Relaxed structures from a DFT study of one H2 molecule in amorphous Ta2O5

They can include metastable forms, forms that only their symmetry keeps from distorting, and reference structures, such as a clean host or a free molecule. Many lattices were held, and may come from another functional. Learned potentials proposed many of the starting structures, and made any amorphous part.

A cell of the film with one added H2 (2 H, 75 O and 30 Ta atoms), relaxed in r2SCAN+rVV10:
107
Lattice="11.6248 -0.4066 0.183 -0.3969 11.5827 -0.0749 0.1841 -0.0758 10.8159" pbc="T T T"
O 0.429 11.256 0.124
O 0.547 7.667 0.317
O 3.846 11.402 0.283
O 11.097 4.934 0.42
Ta 4.933 7.567 0.508
O 7.275 3.984 0.571
O 4.327 4.002 0.824
O 5.794 5.994 1.053
O 3.083 7.255 1.069
O 9.866 9.322 1.062
Ta 10.787 -0.327 1.182
O 1.632 3.917 1.155
O 11.302 1.563 1.316
Ta 10.332 7.577 1.261
O 3.225 1.906 1.421
O 9.417 3.558 1.477
Ta 11.425 3.37 1.7
O 2.23 9.862 1.707
O 9.025 6.35 2.041
Ta 1.695 8.091 2.098
O 5.194 8.508 2.11
Ta 3.482 0.011 2.181
O 5.948 2.519 2.323
Ta 7.663 3.224 2.366
O 7.339 10.759 2.444
O -0.211 8.141 2.605
Ta 4.18 3.211 2.709
O 10.422 -0.343 3.012
O 1.647 6.255 3.002
O 4.526 10.826 3.021
O 2.038 0.365 3.387
O 8.459 1.832 3.385
O 7.531 8.256 3.397
Ta 6.051 9.658 3.361
O 11.507 3.674 3.497
O 7.628 4.63 3.495
O 4.203 1.544 3.731
O 4.772 4.669 3.767
Ta 8.783 0.077 3.913
O 2.5 3.337 3.869
Ta 8.034 6.54 3.859
H 10.058 9.26 3.935
O 1.873 8.756 4.008
Ta 1.459 4.971 4.282
H 9.58 9.082 4.476
O 7.005 10.802 4.9
Ta 2.694 1.343 5.007
O 6.523 6.372 5.016
O 9.435 6.544 5.052
O 5.502 8.934 5.079
O 9.824 0.418 5.429
O 2.891 5.594 5.355
O 0.965 1.993 5.491
Ta 4.821 5.635 5.523
O 0.158 5.474 5.569
Ta 1.279 9.515 5.58
O 2.246 11.192 5.714
O 11.304 10.314 6.129
O 8.595 9.208 6.315
O 3.93 2.006 6.399
O 11.396 7.898 6.38
Ta 6.682 9.501 6.529
Ta 11.181 0.783 6.716
O 5.195 4.292 6.651
Ta 10.433 6.02 6.697
O 7.068 2.293 6.759
O 2.416 8.703 6.789
O 4.511 6.97 6.932
O 9.084 4.72 6.999
O 10.177 2.283 7.249
Ta 10.167 9.219 7.439
O 7.102 11.03 7.529
Ta 5.348 2.531 7.612
O 4.94 9.726 7.621
O 6.879 7.975 7.815
O 0.891 0.904 7.929
Ta 8.502 3.053 7.856
O 9.534 7.327 7.863
O 10.114 -0.401 7.967
Ta 3.731 8.194 8.06
O 11.547 5.671 8.369
O 0.067 9.894 8.532
O 5.262 0.906 8.607
O 6.757 3.649 8.775
O 2.82 10.445 8.798
O 2.369 7.23 9.025
O 8.39 1.55 9.084
Ta 1.208 11.303 9.121
Ta 8.541 -0.29 9.22
O 8.917 9.328 9.156
O 4.427 3.423 9.25
Ta 7.987 7.606 9.274
O 9.513 3.845 9.428
Ta 4.753 10.815 9.469
O 1.954 4.504 9.595
O 4.954 6.192 9.612
Ta 1.009 6.112 9.659
O 2.411 1.52 9.809
O 7.64 5.722 9.792
O 4.475 8.781 9.87
O 6.541 10.777 10.081
Ta 5.838 4.697 10.254
O 9.742 6.779 10.386
Ta 2.975 3.072 10.57
O 6.92 8.139 10.678
Ta 9.166 4.888 10.846
O 9.614 -0.001 10.852

A cell of the film with one added H2 (2 H, 75 O and 30 Ta atoms), relaxed in r2SCAN+rVV10:
107
Lattice="11.6248 -0.4066 0.183 -0.3969 11.5827 -0.0749 0.1841 -0.0758 10.8159" pbc="T T T"
O 0.365 11.305 0.136
O 4.222 -0.129 0.376
O 11.103 4.95 0.435
O 0.522 7.687 0.38
Ta 4.949 7.636 0.534
O 7.296 4.046 0.615
O 4.331 4.059 0.839
O 9.764 9.376 0.925
O 5.797 6.053 1.072
Ta 10.726 -0.309 1.212
O 1.617 3.94 1.159
O 3.111 7.368 1.174
Ta 10.275 7.676 1.267
O 11.236 1.577 1.388
O 3.237 1.974 1.427
O 9.439 3.699 1.576
O 2.161 9.94 1.711
Ta 11.427 3.369 1.764
O 8.885 6.554 2.018
Ta 1.651 8.173 2.114
O 5.308 8.558 2.132
Ta 3.431 0.084 2.188
O 5.973 2.611 2.401
Ta 7.675 3.353 2.439
O 7.212 10.966 2.453
Ta 4.193 3.272 2.725
O 11.342 7.967 2.788
O 1.523 6.285 2.993
O 4.429 10.84 3.049
O 9.914 11.091 2.963
O 1.99 0.462 3.385
O 8.512 1.943 3.4
O -0.005 3.87 3.392
H 10.433 5.295 3.398
H 10.822 5.923 3.359
Ta 6.017 9.791 3.384
O 7.617 8.495 3.514
O 7.658 4.77 3.556
O 4.197 1.576 3.72
O 4.767 4.75 3.774
Ta 8.749 0.166 3.932
O 2.546 3.39 3.903
Ta 7.999 6.726 3.891
O 1.868 8.781 4.024
Ta 1.441 5.006 4.293
O 6.987 10.917 4.93
Ta 2.696 1.412 5.011
O 6.436 6.543 4.966
O 9.345 6.672 5.138
O 5.458 9.068 5.108
O 9.852 0.528 5.403
O 2.866 5.662 5.352
O 0.988 2.078 5.537
O 0.106 5.525 5.537
Ta 4.794 5.71 5.527
Ta 1.269 9.574 5.583
O 2.242 11.249 5.697
O 11.295 10.38 6.106
O 8.589 9.287 6.282
O 3.938 2.071 6.403
O 11.386 7.96 6.368
Ta 6.668 9.562 6.54
O 5.214 4.365 6.642
Ta 11.182 0.86 6.723
Ta 10.417 6.08 6.716
O 7.062 2.357 6.77
O 2.39 8.773 6.816
O 9.07 4.788 7.029
O 4.467 7.026 6.961
O 10.178 2.355 7.265
Ta 10.143 9.292 7.405
O 7.08 11.087 7.54
Ta 5.342 2.599 7.623
O 4.934 9.766 7.664
O 6.888 8.012 7.795
O 0.886 0.956 7.941
Ta 8.493 3.108 7.872
O 9.542 7.404 7.874
O 10.099 -0.329 7.954
Ta 3.694 8.254 8.096
O 11.542 5.714 8.364
O 0.047 9.955 8.522
O 5.245 0.971 8.619
O 6.755 3.709 8.796
O 2.798 10.5 8.822
O 8.377 1.6 9.082
O 2.338 7.298 9.08
O 8.894 9.395 9.131
Ta 1.175 11.349 9.138
Ta 8.527 -0.239 9.227
O 4.42 3.492 9.255
Ta 7.989 7.653 9.262
O 9.504 3.878 9.456
Ta 4.735 10.877 9.484
O 1.954 4.572 9.611
O 4.952 6.252 9.643
Ta 0.973 6.155 9.684
O 2.385 1.577 9.837
O 7.649 5.779 9.812
O 4.451 8.837 9.907
O 6.525 10.839 10.089
Ta 5.844 4.76 10.278
O 9.779 6.808 10.375
Ta 2.973 3.128 10.575
O 6.919 8.199 10.659
O 9.587 0.075 10.864
Ta 9.186 4.939 10.864

A cell of the film with one added H2 (2 H, 75 O and 30 Ta atoms), relaxed in r2SCAN+rVV10:
107
Lattice="11.3872 -0.148 0.0195 -0.149 11.5945 -0.032 0.0188 -0.0316 11.5878" pbc="T T T"
O 10.63 3.272 0.084
O 8.235 4.263 0.072
Ta 2.932 8.597 0.123
O 1.114 0.975 0.154
O 10.377 6.234 0.272
O 7.472 10.571 0.381
Ta 6.424 4.995 0.486
O 4.801 8.762 0.461
O 2.5 10.374 0.512
O 1.051 8.037 0.731
O 9.684 8.705 1.118
Ta 9.801 4.78 1.174
O 1.679 3.433 1.337
O 8.718 2.293 1.605
O 6.303 3.475 1.627
O 5.438 6.162 1.568
O 3.65 1.032 1.736
Ta 8.301 9.758 1.816
O 7.029 8.363 1.968
O 3.135 8.006 2.153
Ta 5.166 7.972 2.252
O 9.77 11.071 2.394
O 10.965 4.217 2.568
O 8.595 5.385 2.57
Ta 1.196 7.806 2.785
O 0.704 9.717 2.756
Ta 7.305 2.472 2.948
O 6.618 0.801 3.009
Ta 1.423 4.15 3.026
O 1.841 5.928 3.01
O 10.815 6.954 3.075
O 1.287 0.832 3.192
O 5.01 9.778 3.154
Ta 3.045 1.438 3.548
O 3.174 3.262 3.485
O 7.719 10.299 3.615
Ta 11.187 10.993 3.55
O 5.446 7.299 4.065
O 8.743 2.338 4.23
Ta 6.038 10.832 4.243
O 6.234 3.42 4.282
Ta 9.402 6.218 4.252
O 4.572 0.55 4.359
O 8.255 7.747 4.508
O 0.702 3.171 4.56
O 1.558 8.131 4.627
O 9.925 4.557 5.109
O 11.058 9.829 5.127
O 10.627 0.593 5.214
Ta 10.33 2.69 5.198
O 7.624 5.576 5.221
O 2.713 1.458 5.518
Ta 6.642 7.33 5.516
H 2.72 5.333 5.648
O 10.534 6.988 5.649
O 6.19 9.309 5.576
H 2.661 4.591 5.72
Ta 6.272 4.26 5.957
O 6.011 0.022 6.181
Ta 0.494 8.294 6.213
Ta 4.403 1.214 6.333
O 5.51 5.925 6.402
O 4.975 2.966 6.682
Ta 10.144 10.758 6.672
O 8.322 10.643 6.794
O 10.093 2.674 7.032
O 7.612 3.62 7.073
O 1.808 9.719 7.109
O 1.364 7.004 7.259
O 7.203 8.042 7.386
O 10.563 9.058 7.378
Ta 6.547 9.997 7.496
O 4.696 9.666 7.819
O 3.779 0.429 7.857
Ta 9.182 4.083 8.095
O 10.992 -0.022 8.23
O 10.938 4.899 8.233
Ta 2.963 10.234 8.416
O 2.987 5.391 8.466
O 8.295 5.768 8.566
O 6.757 0.042 8.654
Ta 1.081 5.923 8.812
O 5.515 6.918 9.081
Ta 7.511 7.332 9.376
O 8.923 3.014 9.524
O 6.885 9.375 9.479
O 0.484 2.15 9.574
O 1.994 11.43 9.677
Ta 4.253 5.797 9.761
O 0.479 7.35 9.8
O 2.899 8.933 9.801
Ta 0.215 0.261 10.042
O 9.185 7.989 10.012
O 1.399 4.751 10.357
Ta 6.431 11.177 10.424
O 11.185 9.861 10.608
O 5.271 4.451 10.69
O 4.604 11.423 10.691
O 3.052 2.334 10.795
O 9.905 0.622 10.912
O 7.223 1.31 10.966
O 7.142 6.521 11.045
Ta 1.261 3.034 11.058
O 3.307 6.659 11.05
Ta 10.722 8.102 11.148
Ta 8.913 2.151 11.295
Ta 3.089 0.556 11.579

A cell of the film with one added H2 (2 H, 75 O and 30 Ta atoms), relaxed in r2SCAN+rVV10:
107
Lattice="11.3872 -0.148 0.0195 -0.149 11.5945 -0.032 0.0188 -0.0316 11.5878" pbc="T T T"
O 10.64 3.263 0.067
O 8.239 4.255 0.05
Ta 2.937 8.589 0.146
O 1.12 0.966 0.157
O 10.394 6.212 0.259
O 7.473 10.55 0.39
Ta 6.434 4.993 0.486
O 4.804 8.762 0.486
O 2.495 10.367 0.532
O 1.051 8.025 0.742
O 9.684 8.689 1.103
Ta 9.8 4.763 1.162
O 1.702 3.449 1.325
O 8.742 2.323 1.612
O 6.311 3.466 1.616
O 5.446 6.154 1.578
O 3.657 1.031 1.736
Ta 8.306 9.741 1.821
O 7.032 8.35 1.986
O 3.133 7.993 2.172
Ta 5.169 7.958 2.268
O 9.772 11.059 2.394
O 8.59 5.381 2.55
O 10.967 4.2 2.553
Ta 1.193 7.8 2.796
O 0.701 9.713 2.76
Ta 7.312 2.471 2.945
O 6.644 0.792 2.996
Ta 1.418 4.144 3.024
O 1.837 5.92 3.068
O 10.811 6.946 3.066
O 1.283 0.839 3.172
O 5.015 9.776 3.164
Ta 3.046 1.432 3.545
O 3.164 3.259 3.519
Ta 11.191 10.995 3.55
O 7.726 10.29 3.62
O 5.43 7.294 4.084
O 8.744 2.332 4.237
Ta 9.387 6.218 4.238
Ta 6.047 10.832 4.243
O 4.6 0.576 4.345
O 6.239 3.42 4.271
O 8.231 7.74 4.495
O 0.706 3.18 4.568
O 1.546 8.143 4.632
O 9.926 4.56 5.082
O 11.065 9.837 5.132
O 10.633 0.6 5.216
Ta 10.329 2.696 5.2
O 7.615 5.57 5.224
O 2.692 1.373 5.505
Ta 6.636 7.324 5.528
O 10.5 7.007 5.631
O 6.197 9.307 5.582
Ta 6.259 4.25 5.954
O 6.002 0.013 6.187
Ta 0.478 8.283 6.213
Ta 4.389 1.193 6.328
O 5.507 5.915 6.417
O 4.938 2.957 6.648
Ta 10.147 10.763 6.673
O 8.324 10.653 6.796
O 10.089 2.697 7.033
H 1.826 3.571 7.14
O 7.589 3.594 7.068
O 1.815 9.657 7.142
O 1.307 6.922 7.202
O 7.205 8.039 7.393
O 10.558 9.059 7.378
Ta 6.556 9.996 7.5
H 1.371 3.192 7.599
O 4.708 9.655 7.832
O 3.77 0.407 7.856
Ta 9.146 4.069 8.115
O 11.002 -0.028 8.233
O 10.862 4.923 8.308
Ta 2.973 10.209 8.431
O 3.011 5.481 8.465
O 8.229 5.739 8.577
O 6.756 0.042 8.663
Ta 1.071 5.906 8.799
O 5.509 6.973 9.128
Ta 7.511 7.329 9.389
O 8.897 2.965 9.522
O 6.911 9.378 9.485
O 0.486 2.129 9.577
O 1.998 11.406 9.687
Ta 4.253 5.833 9.787
O 0.524 7.344 9.794
O 2.926 8.916 9.823
O 9.211 7.956 9.994
Ta 0.22 0.242 10.051
O 1.435 4.714 10.315
Ta 6.436 11.166 10.431
O 11.191 9.84 10.606
O 5.281 4.468 10.683
O 4.607 11.401 10.695
O 3.061 2.31 10.79
O 9.911 0.602 10.925
O 7.228 1.291 10.997
Ta 1.274 3.018 11.056
O 7.16 6.531 11.069
O 3.307 6.645 11.11
Ta 10.733 8.08 11.146
Ta 8.921 2.135 11.301
Ta 3.097 0.539 11.583

A cell of the film with one added H2 (2 H, 75 O and 30 Ta atoms), relaxed in r2SCAN+rVV10:
107
Lattice="11.3872 -0.148 0.0195 -0.149 11.5945 -0.032 0.0188 -0.0316 11.5878" pbc="T T T"
O 8.23 4.257 0.049
O 1.11 0.969 0.148
O 10.626 3.268 0.05
Ta 2.942 8.589 0.142
O 10.396 6.217 0.249
O 7.463 10.559 0.399
Ta 6.433 5.008 0.503
O 4.802 8.758 0.503
O 2.49 10.363 0.525
O 1.054 8.023 0.735
Ta 9.792 4.77 1.146
O 9.676 8.689 1.111
O 1.658 3.446 1.309
O 8.722 2.305 1.595
O 6.312 3.482 1.635
O 5.439 6.158 1.602
O 3.649 1.013 1.733
Ta 8.297 9.743 1.826
O 7.025 8.352 2.004
O 3.129 7.982 2.175
Ta 5.161 7.961 2.295
O 9.768 11.059 2.389
O 8.583 5.407 2.525
O 10.93 4.188 2.559
Ta 1.188 7.793 2.79
O 0.694 9.704 2.752
Ta 7.302 2.455 2.946
O 6.617 0.781 2.984
Ta 1.385 4.131 3.01
O 1.819 5.902 3.05
O 10.808 6.938 3.06
O 1.281 0.824 3.189
O 5.005 9.772 3.185
O 3.141 3.239 3.449
Ta 3.042 1.416 3.542
Ta 11.181 10.981 3.548
O 7.724 10.298 3.625
O 5.436 7.303 4.119
O 8.752 2.299 4.214
Ta 9.381 6.205 4.228
O 6.243 3.366 4.301
Ta 6.044 10.837 4.253
O 4.583 0.557 4.362
O 8.281 7.757 4.533
O 0.696 3.189 4.578
O 1.552 8.134 4.624
H 3.978 4.747 4.677
O 9.884 4.545 5.095
O 7.572 5.57 5.133
O 11.052 9.816 5.122
O 10.636 0.586 5.215
Ta 10.319 2.683 5.198
H 3.979 5.317 5.167
O 2.714 1.456 5.51
Ta 6.668 7.347 5.545
O 10.53 6.962 5.627
O 6.21 9.32 5.593
Ta 6.24 4.277 5.956
O 6.013 0.032 6.19
Ta 0.478 8.269 6.205
Ta 4.401 1.218 6.335
O 5.621 5.975 6.539
O 4.968 2.97 6.704
Ta 10.148 10.749 6.669
O 8.327 10.667 6.807
O 10.075 2.674 7.029
O 7.606 3.646 7.027
O 1.809 9.668 7.133
O 1.342 6.946 7.217
O 7.237 8.071 7.41
O 10.55 9.038 7.366
Ta 6.558 10.011 7.513
O 3.763 0.411 7.842
O 4.707 9.662 7.827
Ta 9.164 4.082 8.095
O 11.016 -0.044 8.222
O 10.912 4.894 8.264
Ta 2.968 10.213 8.423
O 3.002 5.431 8.46
O 8.27 5.759 8.58
O 6.752 0.053 8.671
Ta 1.077 5.92 8.803
O 5.513 6.969 9.136
Ta 7.516 7.338 9.394
O 8.884 2.991 9.505
O 6.896 9.387 9.499
O 0.485 2.132 9.558
O 1.997 11.409 9.682
Ta 4.255 5.819 9.775
O 0.5 7.357 9.786
O 2.926 8.92 9.819
Ta 0.213 0.249 10.041
O 9.201 7.982 10.007
O 1.419 4.734 10.327
Ta 6.428 11.172 10.439
O 11.189 9.851 10.615
O 5.28 4.476 10.7
O 4.598 11.404 10.695
O 3.055 2.316 10.79
O 9.898 0.612 10.895
O 7.213 1.304 10.991
Ta 1.266 3.023 11.036
O 7.163 6.535 11.076
O 3.305 6.646 11.084
Ta 10.731 8.093 11.152
Ta 8.908 2.144 11.287
Ta 3.084 0.539 11.576

A cell of the film with one added H2 (2 H, 75 O and 30 Ta atoms), relaxed in r2SCAN+rVV10:
107
Lattice="11.3872 -0.148 0.0195 -0.149 11.5945 -0.032 0.0188 -0.0316 11.5878" pbc="T T T"
Ta 3.045 0.598 0.023
O 10.607 3.297 0.082
O 8.197 4.296 0.068
O 1.087 0.986 0.182
Ta 2.901 8.614 0.156
O 10.341 6.241 0.311
O 7.465 10.582 0.404
Ta 6.395 5.021 0.513
O 4.77 8.793 0.496
O 2.46 10.387 0.544
O 1.025 8.035 0.755
Ta 9.759 4.776 1.198
O 9.66 8.72 1.153
O 1.652 3.44 1.358
O 8.724 2.388 1.624
O 5.416 6.199 1.599
O 6.279 3.503 1.653
O 3.626 1.037 1.769
Ta 8.29 9.786 1.851
O 7.001 8.403 2.007
O 3.104 8.038 2.196
Ta 5.143 8.005 2.28
O 9.755 11.104 2.423
O 10.925 4.206 2.594
O 8.554 5.386 2.593
Ta 1.155 7.805 2.81
O 0.655 9.714 2.777
O 6.665 0.801 2.969
Ta 7.298 2.495 2.963
Ta 1.381 4.152 3.048
O 1.812 5.926 3.043
O 10.778 6.949 3.098
O 1.267 0.863 3.218
O 4.997 9.839 3.187
O 3.135 3.276 3.53
Ta 3.044 1.453 3.586
Ta 11.178 11.015 3.575
O 7.718 10.314 3.663
O 5.401 7.343 4.096
H 2.855 10.236 4.244
O 8.73 2.34 4.25
O 6.224 3.421 4.31
Ta 9.359 6.228 4.275
Ta 6.042 10.883 4.264
O 4.668 0.723 4.372
O 8.217 7.763 4.523
O 0.686 3.218 4.621
O 1.498 8.112 4.653
H 2.548 10.539 4.857
O 9.878 4.57 5.138
O 10.611 0.612 5.242
Ta 10.307 2.706 5.228
O 7.582 5.6 5.239
O 11.049 9.852 5.16
O 2.7 1.418 5.547
Ta 6.606 7.361 5.539
O 6.172 9.34 5.598
O 10.48 7.003 5.676
Ta 6.239 4.285 5.975
O 5.981 0.03 6.223
Ta 0.448 8.298 6.243
Ta 4.394 1.245 6.369
O 5.47 5.95 6.414
O 4.935 3.004 6.719
Ta 10.12 10.777 6.699
O 8.296 10.671 6.825
O 10.054 2.686 7.058
O 7.577 3.645 7.092
O 1.777 9.711 7.147
O 1.316 6.993 7.273
O 7.173 8.062 7.409
O 10.52 9.07 7.401
Ta 6.52 10.017 7.521
O 4.671 9.673 7.847
O 3.761 0.434 7.883
Ta 9.146 4.099 8.119
O 10.972 -0.016 8.26
O 10.904 4.899 8.275
Ta 2.938 10.244 8.444
O 2.959 5.412 8.479
O 8.264 5.783 8.596
O 6.731 0.059 8.693
Ta 1.051 5.93 8.837
O 5.488 6.926 9.098
Ta 7.479 7.352 9.403
O 8.879 3.014 9.538
O 6.857 9.388 9.51
O 0.465 2.154 9.597
O 1.97 11.438 9.707
Ta 4.222 5.812 9.781
O 0.45 7.358 9.826
O 2.876 8.949 9.835
O 9.159 7.998 10.042
Ta 0.191 0.266 10.076
O 1.394 4.761 10.378
Ta 6.406 11.185 10.459
O 11.157 9.866 10.642
O 5.24 4.474 10.72
O 4.58 11.431 10.728
O 3.03 2.34 10.824
O 9.88 0.642 10.94
O 7.198 1.32 11.017
Ta 1.236 3.045 11.078
O 7.104 6.555 11.074
O 3.289 6.679 11.077
Ta 10.691 8.104 11.179
Ta 8.885 2.172 11.309

A cell of the film with one added H2 (2 H, 75 O and 30 Ta atoms), relaxed in r2SCAN+rVV10:
107
Lattice="11.3872 -0.148 0.0195 -0.149 11.5945 -0.032 0.0188 -0.0316 11.5878" pbc="T T T"
O 8.231 4.233 0.046
O 10.623 3.251 0.051
Ta 2.945 8.57 0.123
O 1.128 0.957 0.157
O 10.408 6.196 0.229
O 7.453 10.533 0.37
Ta 6.43 4.985 0.469
O 4.811 8.742 0.459
O 2.513 10.353 0.495
O 1.058 8.014 0.72
Ta 9.799 4.761 1.143
O 9.678 8.672 1.081
O 1.665 3.452 1.286
O 8.695 2.287 1.62
O 6.293 3.478 1.628
O 5.437 6.143 1.551
O 3.669 1.033 1.713
Ta 8.306 9.732 1.796
O 7.04 8.331 1.968
O 3.136 7.982 2.144
Ta 5.177 7.95 2.246
O 9.774 11.045 2.369
O 10.952 4.192 2.536
O 8.592 5.403 2.52
O 0.695 9.716 2.726
Ta 1.2 7.804 2.773
O 6.584 0.802 3.035
Ta 7.271 2.473 2.957
Ta 1.419 4.143 2.992
O 1.824 5.922 3.042
O 10.813 6.956 3.043
O 5.018 9.747 3.137
O 1.342 0.814 3.252
O 3.18 3.291 3.396
Ta 3.09 1.459 3.537
Ta 11.192 10.991 3.531
O 7.714 10.289 3.587
O 5.424 7.266 4.061
O 8.693 2.418 4.248
Ta 9.391 6.235 4.208
Ta 6.039 10.8 4.239
O 6.139 3.37 4.295
O 4.527 0.454 4.384
O 0.709 3.169 4.53
O 8.22 7.745 4.473
O 1.549 8.156 4.607
O 9.966 4.601 5.064
O 11.088 9.872 5.12
O 10.554 0.626 5.159
Ta 10.325 2.728 5.168
O 7.617 5.553 5.162
O 2.856 1.703 5.496
Ta 6.632 7.304 5.5
O 10.479 7.059 5.614
O 6.168 9.279 5.571
Ta 6.307 4.235 5.953
O 6.066 0.021 6.165
Ta 0.486 8.293 6.193
Ta 4.477 1.235 6.337
O 5.533 5.89 6.414
H 1.128 0.709 6.636
H 1.34 -0.008 6.675
O 8.339 10.581 6.703
Ta 10.145 10.817 6.665
O 5.097 2.942 6.807
O 10.171 2.707 7.006
O 7.708 3.592 6.994
O 1.897 9.583 7.128
O 1.288 6.904 7.169
O 7.222 8.011 7.371
O 10.639 9.131 7.375
Ta 6.586 9.971 7.482
O 3.751 0.401 7.784
O 4.743 9.671 7.835
Ta 9.192 4.041 8.124
O 10.719 -0.008 8.348
O 10.913 4.889 8.304
O 3.001 5.425 8.423
Ta 3 10.204 8.429
O 6.821 0.016 8.641
O 8.265 5.706 8.578
Ta 1.091 5.917 8.786
O 5.522 6.918 9.089
Ta 7.523 7.304 9.367
O 8.905 2.916 9.51
O 6.919 9.348 9.466
O 0.48 2.105 9.556
O 1.958 11.393 9.64
Ta 4.256 5.787 9.743
O 0.539 7.362 9.773
O 2.949 8.903 9.804
O 9.221 7.938 9.965
Ta 0.186 0.229 10.059
O 1.435 4.715 10.305
Ta 6.432 11.148 10.405
O 11.195 9.827 10.611
O 4.593 11.395 10.628
O 5.282 4.442 10.668
O 3.055 2.301 10.757
O 9.923 0.588 11.016
O 7.218 1.268 10.978
Ta 1.268 3.011 11.023
O 7.164 6.516 11.048
O 3.316 6.631 11.049
Ta 10.736 8.065 11.128
Ta 8.911 2.116 11.314
Ta 3.092 0.536 11.567

A cell of the film (75 O and 30 Ta atoms), relaxed in r2SCAN+rVV10:
105
Lattice="11.3872 -0.148 0.0195 -0.149 11.5945 -0.032 0.0188 -0.0316 11.5878" pbc="T T T"
O 10.632 3.269 0.087
O 8.234 4.263 0.075
Ta 2.927 8.587 0.126
O 1.114 0.971 0.162
O 10.378 6.227 0.278
O 7.469 10.565 0.383
Ta 6.419 4.987 0.482
O 4.796 8.751 0.463
O 2.502 10.366 0.518
O 1.048 8.028 0.736
O 9.682 8.701 1.117
Ta 9.798 4.774 1.18
O 1.688 3.45 1.339
O 8.72 2.294 1.604
O 6.303 3.468 1.624
O 5.435 6.153 1.566
O 3.642 1.033 1.744
Ta 8.298 9.751 1.817
O 7.026 8.355 1.968
O 3.13 7.988 2.154
Ta 5.164 7.963 2.252
O 9.764 11.066 2.399
O 10.96 4.202 2.578
O 8.596 5.38 2.577
Ta 1.193 7.806 2.794
O 0.702 9.719 2.756
Ta 7.307 2.469 2.948
O 6.625 0.795 3.009
Ta 1.416 4.149 3.038
O 1.836 5.924 3.068
O 10.814 6.949 3.077
O 1.273 0.848 3.189
O 5.005 9.773 3.152
O 3.164 3.264 3.519
Ta 3.036 1.438 3.555
O 7.712 10.289 3.616
Ta 11.184 10.994 3.551
O 5.442 7.294 4.064
O 8.749 2.34 4.228
Ta 6.032 10.827 4.24
O 6.237 3.417 4.279
Ta 9.397 6.216 4.259
O 4.576 0.558 4.354
O 8.248 7.742 4.511
O 0.711 3.197 4.595
O 1.555 8.15 4.63
O 9.915 4.558 5.125
O 11.053 9.832 5.128
O 10.627 0.597 5.216
Ta 10.331 2.692 5.205
O 7.616 5.573 5.226
O 2.697 1.411 5.521
Ta 6.633 7.325 5.518
O 10.532 6.993 5.647
O 6.183 9.304 5.576
Ta 6.263 4.254 5.956
O 6.002 0.015 6.182
Ta 0.493 8.295 6.216
Ta 4.394 1.202 6.333
O 5.497 5.918 6.399
O 4.956 2.959 6.666
Ta 10.14 10.76 6.674
O 8.318 10.641 6.794
O 10.077 2.665 7.034
O 7.596 3.615 7.081
O 1.806 9.712 7.118
O 1.356 6.989 7.249
O 7.196 8.038 7.387
O 10.561 9.059 7.378
Ta 6.544 9.993 7.496
O 4.693 9.659 7.822
O 3.78 0.423 7.866
Ta 9.172 4.081 8.094
O 10.989 -0.025 8.234
O 10.93 4.891 8.232
Ta 2.962 10.229 8.422
O 2.983 5.385 8.45
O 8.289 5.765 8.566
O 6.753 0.037 8.655
Ta 1.076 5.914 8.805
O 5.51 6.91 9.08
Ta 7.505 7.33 9.379
O 8.921 3.013 9.527
O 6.883 9.37 9.481
O 0.485 2.143 9.582
O 1.994 11.424 9.685
Ta 4.246 5.787 9.752
O 0.478 7.341 9.798
O 2.896 8.927 9.805
Ta 0.216 0.256 10.046
O 9.183 7.981 10.014
O 1.403 4.74 10.347
Ta 6.43 11.174 10.426
O 11.186 9.852 10.61
O 5.267 4.445 10.684
O 4.605 11.419 10.699
O 3.053 2.327 10.802
O 9.906 0.617 10.918
O 7.226 1.306 10.967
O 7.137 6.516 11.046
O 3.302 6.651 11.043
Ta 1.265 3.031 11.065
Ta 10.721 8.094 11.148
Ta 8.916 2.148 11.296
Ta 3.087 0.549 11.587
